Relaxed structures from a DFT study of Me-amd adsorbed on Al/Ni-terminated NiAl(110) precovered with 5.3 Al(CH3) per nm²

They can include metastable forms and reference structures, such as a clean host or a free molecule. Learned potentials proposed many of the starting structures, and made any amorphous part.

A slab (Al37C9H24N2Ni32), relaxed in rev-vdW-DF2 with the first 32 atoms held:
104
Lattice="9.9787 0 0 -3.3262 9.408 0 0 0 25" pbc="T T F"
Ni 0 0 6
Al 2.495 0 6
Ni 4.989 0 6
Al 7.484 0 6
Al -0.832 2.352 6
Ni 1.663 2.352 6
Al 4.158 2.352 6
Ni 6.652 2.352 6
Ni -1.663 4.704 6
Al 0.832 4.704 6
Ni 3.326 4.704 6
Al 5.821 4.704 6
Al -2.495 7.056 6
Ni 0 7.056 6
Al 2.495 7.056 6
Ni 4.989 7.056 6
Al 0.832 1.176 8.037
Ni 3.326 1.176 8.037
Al 5.821 1.176 8.037
Ni 8.316 1.176 8.037
Ni 0 3.528 8.037
Al 2.495 3.528 8.037
Ni 4.989 3.528 8.037
Al 7.484 3.528 8.037
Al -0.832 5.88 8.037
Ni 1.663 5.88 8.037
Al 4.158 5.88 8.037
Ni 6.653 5.88 8.037
Ni -1.663 8.232 8.037
Al 0.832 8.232 8.037
Ni 3.326 8.232 8.037
Al 5.821 8.232 8.037
Ni 4.985 0.017 10.032
Ni 1.68 2.356 10.02
Al 4.182 2.386 10.037
Al 0.814 4.687 10.048
Ni 3.313 4.707 10.04
Al 5.82 4.676 10.036
Al 2.505 7.084 10.037
Ni 5.013 7.053 10.04
Ni 6.681 2.348 10.073
Al 9.148 2.327 10.067
Ni -1.651 4.703 10.085
Al -2.449 7.075 10.102
Al -0.846 9.366 10.077
Al 4.16 9.388 10.086
Ni 6.635 9.382 10.098
Ni -0.008 7.017 10.153
Ni 1.654 5.898 11.948
Al 0.903 1.19 12.03
Ni 3.346 1.241 11.951
Al 5.839 1.165 12.038
Ni 0.002 3.507 12.046
Ni 6.678 5.832 11.957
Al 4.184 5.853 12.018
Al 7.515 3.5 12.103
Al 2.438 3.583 12.145
Al 0.831 8.312 12.106
Ni 8.399 1.066 12.187
Ni 4.983 3.529 12.182
Al 5.847 8.128 12.16
Ni -1.623 8.22 12.23
Ni 3.296 8.159 12.187
Al -0.806 5.846 12.5
Al 4.154 2.208 13.948
Al 5.927 4.822 13.945
Al 2.502 6.771 13.943
Al 7.305 0.035 14.029
Al -0.806 2.341 13.994
N -1.527 8.275 14.234
H 1.39 0.916 14.343
N -0.633 6.166 14.426
H 0.473 4.439 14.713
C -2.092 9.404 14.934
C -1.137 7.268 15
H -3.178 9.267 15.072
C -0.177 5.106 15.298
H -1.025 4.528 15.687
H 1.692 0.199 15.91
C 3.887 2.045 15.901
C 6.043 5.069 15.904
C 2.721 6.389 15.872
C 6.92 0.154 15.975
C -0.578 2.23 15.982
H 2.66 5.306 16.062
H 6.228 6.126 16.149
H 3.792 0.99 16.2
H 2.963 2.567 16.205
H 0.41 5.462 16.153
H 3.712 6.734 16.199
H 2.613 9.119 16.198
H 6.898 1.201 16.306
H 0.374 2.692 16.294
H 6.86 4.474 16.342
H 9.389 1.2 16.355
H 5.112 4.767 16.402
H 4.723 2.479 16.469
H 8.591 2.757 16.508
H 1.976 6.893 16.506
C -1.259 7.355 16.511
H 4.342 9.034 16.588
H -2.216 7.803 16.804
H -0.459 7.984 16.937
H -1.202 6.372 16.984

A slab (Al37C9H24N2Ni32), relaxed in rev-vdW-DF2 with the first 32 atoms held:
104
Lattice="9.9787 0 0 -3.3262 9.408 0 0 0 25" pbc="T T F"
Ni 0 0 6
Al 2.495 0 6
Ni 4.989 0 6
Al 7.484 0 6
Al -0.832 2.352 6
Ni 1.663 2.352 6
Al 4.158 2.352 6
Ni 6.652 2.352 6
Ni -1.663 4.704 6
Al 0.832 4.704 6
Ni 3.326 4.704 6
Al 5.821 4.704 6
Al -2.495 7.056 6
Ni 0 7.056 6
Al 2.495 7.056 6
Ni 4.989 7.056 6
Al 0.832 1.176 8.037
Ni 3.326 1.176 8.037
Al 5.821 1.176 8.037
Ni 8.316 1.176 8.037
Ni 0 3.528 8.037
Al 2.495 3.528 8.037
Ni 4.989 3.528 8.037
Al 7.484 3.528 8.037
Al -0.832 5.88 8.037
Ni 1.663 5.88 8.037
Al 4.158 5.88 8.037
Ni 6.653 5.88 8.037
Ni -1.663 8.232 8.037
Al 0.832 8.232 8.037
Ni 3.326 8.232 8.037
Al 5.821 8.232 8.037
Ni 1.664 2.359 10.026
Ni -1.666 4.72 10.032
Al 0.825 4.709 10
Ni 3.32 4.701 10.026
Ni -0.016 7.053 10.032
Ni 0.01 0.003 10.07
Al 2.498 0.002 10.099
Ni 4.989 0.01 10.082
Al 7.483 0.001 10.105
Ni 6.643 2.349 10.081
Al 9.125 2.324 10.071
Al 4.16 2.35 10.095
Al 5.82 4.7 10.098
Ni 4.99 7.045 10.071
Al 2.514 7.086 10.071
Al 7.476 7.062 10.094
Al 2.505 3.521 12.033
Ni 0.02 3.573 11.962
Ni 1.627 5.846 11.963
Al 0.853 1.241 12.091
Al 5.838 1.164 12.128
Al 7.563 3.533 12.062
Al 4.104 5.839 12.091
Al -0.89 5.922 12.094
Al 0.852 8.156 12.062
Al 5.778 8.262 12.056
Ni 3.392 1.116 12.221
Ni 8.321 1.169 12.187
Ni 5.068 3.487 12.221
Ni 6.565 5.922 12.223
Ni 3.334 8.229 12.187
Ni -1.732 8.301 12.223
Al 0.828 4.706 13.878
Al 3.945 2.503 14.057
Al 6.006 4.582 14.072
Al 7.297 7.188 14.068
Al -0.656 9.276 14.072
N 8.241 0.896 14.159
N 3.561 8.398 14.159
H -0.049 2.087 14.467
H 2.99 6.412 14.466
C 7.459 0.017 14.798
C 9.004 1.813 14.996
C 2.946 7.375 14.996
H 8.47 2.762 15.187
H 1.874 7.569 15.189
C 0.622 4.852 15.838
H 9.292 1.372 15.964
C 3.507 2.816 15.973
C 6.39 4.317 16.005
H 3.459 7.246 15.963
C 6.837 7.511 15.973
C -0.285 9.007 16.007
H -0.259 5.475 16.07
H 2.499 2.44 16.204
H 3.525 3.892 16.202
H 5.822 7.136 16.172
H 6.852 8.592 16.174
H 4.018 0.028 16.271
C 7.178 0.216 16.279
H 6.311 3.252 16.266
H 0.471 3.873 16.316
H 7.406 4.658 16.256
H 1.495 5.322 16.316
H -0.269 7.936 16.261
H 7.21 1.28 16.54
H 2.858 9.245 16.539
H 2.289 0.08 16.65
H 4.21 2.319 16.659
H 5.688 4.865 16.652
H -2.462 7.029 16.69
H 4.584 9.103 16.917

A slab (Al37C9H24N2Ni32), relaxed in rev-vdW-DF2 with the first 32 atoms held:
104
Lattice="9.9787 0 0 -3.3262 9.408 0 0 0 25" pbc="T T F"
Ni 0 0 6
Al 2.495 0 6
Ni 4.989 0 6
Al 7.484 0 6
Al -0.832 2.352 6
Ni 1.663 2.352 6
Al 4.158 2.352 6
Ni 6.652 2.352 6
Ni -1.663 4.704 6
Al 0.832 4.704 6
Ni 3.326 4.704 6
Al 5.821 4.704 6
Al -2.495 7.056 6
Ni 0 7.056 6
Al 2.495 7.056 6
Ni 4.989 7.056 6
Al 0.832 1.176 8.037
Ni 3.326 1.176 8.037
Al 5.821 1.176 8.037
Ni 8.316 1.176 8.037
Ni 0 3.528 8.037
Al 2.495 3.528 8.037
Ni 4.989 3.528 8.037
Al 7.484 3.528 8.037
Al -0.832 5.88 8.037
Ni 1.663 5.88 8.037
Al 4.158 5.88 8.037
Ni 6.653 5.88 8.037
Ni -1.663 8.232 8.037
Al 0.832 8.232 8.037
Ni 3.326 8.232 8.037
Al 5.821 8.232 8.037
Al 7.515 0.002 10.019
Ni 0 7.049 10.041
Al -2.498 7.068 9.993
Ni 5.005 7.063 10.041
Ni 1.693 9.391 10.05
Ni 0.001 0.016 10.051
Al 2.505 0.015 10.051
Al 4.14 2.31 10.088
Ni 6.637 2.331 10.057
Al -0.834 2.375 10.078
Ni 1.648 2.366 10.105
Ni -1.632 4.729 10.064
Al 0.843 4.719 10.142
Ni 3.317 4.66 10.079
Al 5.811 4.689 10.061
Al 2.506 7.007 10.056
Ni 6.687 6.019 11.933
Ni 3.46 8.208 11.943
Ni 8.332 1.108 12.026
Al 7.365 3.633 12.032
Ni -1.773 8.228 11.955
Al 0.924 8.187 12.014
Al 0.804 1.179 12.139
Ni 4.956 3.398 12.094
Al 2.476 3.527 12.148
Al 4.289 5.806 12.111
Ni 3.31 1.02 12.227
Al 5.909 1.103 12.154
Ni -0.124 3.529 12.23
Al -0.835 5.96 12.157
Ni 1.857 5.997 12.317
Al 5.826 8.267 12.799
Al -0.842 8.946 13.927
Al 4.128 2.219 14.035
Al 8.73 2.4 13.957
Al 0.841 4.749 14.037
Al 2.987 7.313 14.096
N 5.837 8.19 14.824
N 4.497 6.328 14.944
H 0.187 0.624 14.95
H 3.434 4.559 15.022
C 5.435 7.109 15.497
H 1.764 9.158 15.534
H 5.106 4.413 15.607
C 4.22 5.065 15.595
C 6.338 9.305 15.616
H 7.547 3.746 15.741
H -1.568 7.308 15.711
H 0.192 7.466 15.704
C -0.745 8.037 15.68
C 2.561 8.423 15.685
C 7.983 2.732 15.762
H 3.481 8.985 15.918
H 7.175 2.02 15.994
C 3.981 2.078 16.017
C 0.774 4.741 16.026
H 8.837 0.416 16.126
H 3.721 1.057 16.327
H 3.184 2.741 16.388
H 1.055 3.755 16.43
H -0.248 4.961 16.371
H -2.9 9.025 16.373
H 4.914 2.347 16.537
H 1.442 5.492 16.473
H 8.72 2.704 16.578
H 3.852 5.181 16.631
H 2.306 7.823 16.575
H -0.775 8.664 16.583
H 6.311 5.713 16.869
C 5.953 6.753 16.868
H 6.773 7.39 17.204
H 5.139 6.811 17.609

A slab (Al37C5H15Ni32), relaxed in rev-vdW-DF2 with the first 32 atoms held:
89
Lattice="9.9787 0 0 -3.3262 9.408 0 0 0 25" pbc="T T F"
Ni 0 0 6
Al 2.495 0 6
Ni 4.989 0 6
Al 7.484 0 6
Al -0.832 2.352 6
Ni 1.663 2.352 6
Al 4.158 2.352 6
Ni 6.652 2.352 6
Ni -1.663 4.704 6
Al 0.832 4.704 6
Ni 3.326 4.704 6
Al 5.821 4.704 6
Al -2.495 7.056 6
Ni 0 7.056 6
Al 2.495 7.056 6
Ni 4.989 7.056 6
Al 0.832 1.176 8.037
Ni 3.326 1.176 8.037
Al 5.821 1.176 8.037
Ni 8.316 1.176 8.037
Ni 0 3.528 8.037
Al 2.495 3.528 8.037
Ni 4.989 3.528 8.037
Al 7.484 3.528 8.037
Al -0.832 5.88 8.037
Ni 1.663 5.88 8.037
Al 4.158 5.88 8.037
Ni 6.653 5.88 8.037
Ni -1.663 8.232 8.037
Al 0.832 8.232 8.037
Ni 3.326 8.232 8.037
Al 5.821 8.232 8.037
Al 2.492 0.001 10.044
Ni 1.665 2.358 10.048
Al 0.822 4.709 10.019
Ni 8.306 4.689 10.05
Al -2.49 7.053 10.036
Ni 0.01 7.059 10.045
Ni 4.997 0.021 10.067
Ni 6.657 2.334 10.065
Al 9.139 2.323 10.073
Al 4.169 2.384 10.068
Ni 3.316 4.718 10.063
Al 5.805 4.68 10.066
Al 2.504 7.091 10.073
Ni 4.991 7.056 10.065
Al 4.163 9.397 10.125
Ni 6.635 9.404 10.086
Ni 3.322 1.211 12.003
Ni 0.006 3.559 11.981
Ni 1.588 5.9 11.985
Ni 6.68 5.874 11.997
Ni -1.665 8.201 11.964
Al 0.915 1.146 12.135
Al 5.842 1.173 12.094
Al 7.486 3.513 12.086
Al 2.428 3.585 12.141
Al 4.151 5.878 12.074
Al 0.769 8.289 12.139
Ni 4.95 3.538 12.249
Al -0.853 5.872 12.194
Al 5.858 8.173 12.171
Ni 8.433 1.167 12.257
Ni 3.276 8.183 12.262
Al 4.064 2.192 13.999
Al -0.685 2.561 13.983
Al 5.937 4.856 13.984
Al 2.375 6.82 13.987
Al 7.442 0.035 14.08
C 3.856 2.002 15.946
C -0.362 2.889 15.896
C 6.08 5.076 15.935
C 2.159 6.419 15.901
H 0.354 3.717 16.01
H 1.987 5.339 16.035
C 7.375 0.056 16.056
H 3.271 1.1 16.185
H 6.864 5.808 16.185
H 1.282 6.948 16.309
H 0.058 2 16.392
H 3.326 2.872 16.366
H 8.695 3.171 16.428
H 6.328 4.125 16.43
H 5.129 5.431 16.364
H 3.067 9.14 16.431
H 7.583 1.055 16.465
H 4.829 1.925 16.456
H 3.035 6.705 16.501
H 4.807 8.776 16.467
